Relaxed crystal structures

Tl4Bi3Sb (P-43m), relaxed in r2SCAN+rVV10:
{"group": "P-43m", "cell": {"a": 6.802}, "sites": [["Sb", "1a", 0, 0, 0], ["Bi", "3c", 0, 0.5, 0.5], ["Tl", "4e", 0.2464, 0.2464, 0.2464]]}

PdIn4Bi3Sb (P-43m), relaxed in r2SCAN+rVV10:
{"group": "P-43m", "cell": {"a": 6.674}, "sites": [["Sb", "1a", 0, 0, 0], ["Pd", "1b", 0.5, 0.5, 0.5], ["Bi", "3c", 0, 0.5, 0.5], ["In", "4e", 0.2471, 0.2471, 0.2471]]}

In4Bi3Sb (I-42m), relaxed in r2SCAN+rVV10:
{"group": "I-42m", "cell": {"a": 6.667, "c": 13.323}, "sites": [["Sb", "2a", 0, 0, 0], ["Bi", "2b", 0, 0, 0.5], ["Bi", "4d", 0, 0.5, 0.25], ["In", "8i", 0.2454, 0.2454, 0.1233]]}
